Relaxed structures: Fm-3m VN(100) on P4/nmm SrHCl(001)

2 cells of VN(100) on 1 of SrHCl(001), with [010] along [100]; the film is strained by −0.4% and −0.4% in the plane and +0.4% along its normal. The learned potential PET-MAD placed the film on the substrate, for up to three pairs of terminations. DFT then relaxed up to 6 Å on each side of the interface, with the rest of the substrate held and the rest of the film rigid, and the same atoms of each slab alone.

The interface (6 Cl, 6 H, 12 N, 6 Sr and 12 V atoms), relaxed in r2SCAN+rVV10:
42
Lattice="4.0846 0 0 0 4.0846 0 0 0 46.08" pbc="T T F"
Cl 2.045 0.005 7.101
Sr 0.003 2.046 8.215
H 0.001 0.001 9.619
H 2.04 2.044 9.618
Sr 2.041 0.002 11.014
Cl 0 2.042 12.066
Cl 2.042 0 14.122
Sr 0 2.042 15.157
H 0 0 16.565
H 2.042 2.042 16.565
Sr 2.042 0 17.974
Cl 0 2.042 19.008
Cl 2.042 0 21.064
Sr 0 2.043 22.095
H 4.084 0.002 23.497
H 2.041 2.044 23.497
Sr 2.04 0.003 24.901
Cl 0.001 2.042 25.921
N 2.077 1.979 28.505
N 0.046 4.041 28.505
V 0.004 2.037 28.724
V 2.105 4.005 28.794
V 2.185 2.039 30.594
V 4.061 3.912 30.592
N 0.113 1.901 30.679
N 2.046 4.056 30.684
N 2.133 1.994 32.69
N 0.012 3.997 32.689
V 0.114 1.95 32.764
V 2.025 4.055 32.774
N 0.054 1.958 34.745
V 2.096 1.958 34.745
V 0.054 4.001 34.745
N 2.096 4.001 34.745
N 2.102 1.954 36.781
N 0.06 3.997 36.781
V 0.059 1.953 36.897
V 2.101 3.996 36.897
V 2.094 1.959 38.7
V 0.052 4.001 38.7
N 0.056 1.96 38.952
N 2.099 4.002 38.952

The strained slab of Fm-3m VN(100) alone (12 N and 12 V atoms), relaxed in r2SCAN+rVV10:
24
Lattice="4.0846 0 0 0 4.0846 0 0 0 24" pbc="T T F"
N 2.168 1.802 6.759
N 0.135 3.857 6.758
V 0.107 1.842 7.041
V 2.197 3.829 7.04
N 0.183 1.746 8.947
V 2.246 1.882 8.874
V 0.059 3.762 8.87
N 2.12 3.901 8.947
N 2.221 1.854 10.96
N 0.086 3.812 10.959
V 0.208 1.742 11.052
V 2.1 3.929 11.052
N 0.127 1.804 13.016
V 2.169 1.804 13.016
V 0.127 3.847 13.016
N 2.169 3.847 13.016
N 2.175 1.8 15.053
N 0.133 3.842 15.053
V 0.132 1.799 15.169
V 2.174 3.842 15.169
V 2.167 1.805 16.971
V 0.125 3.847 16.971
N 0.129 1.806 17.223
N 2.172 3.848 17.223
